Relaxed crystal structures

UMn2 (C2/m), relaxed in r2SCAN:
{"group": "C2/m", "cell": {"a": 4.913, "b": 2.809, "c": 7.576, "beta": 93.65}, "sites": [["U", "2a", 0, 0, 0], ["Mn", "4i", 0.3007, 0, 0.3551]]}

UGa2 (P6/mmm), relaxed in PBE:
{"group": "P6/mmm", "cell": {"a": 4.27, "c": 3.952}, "sites": [["U", "1a", 0, 0, 0], ["Ga", "2d", "1/3", "2/3", 0.5]]}
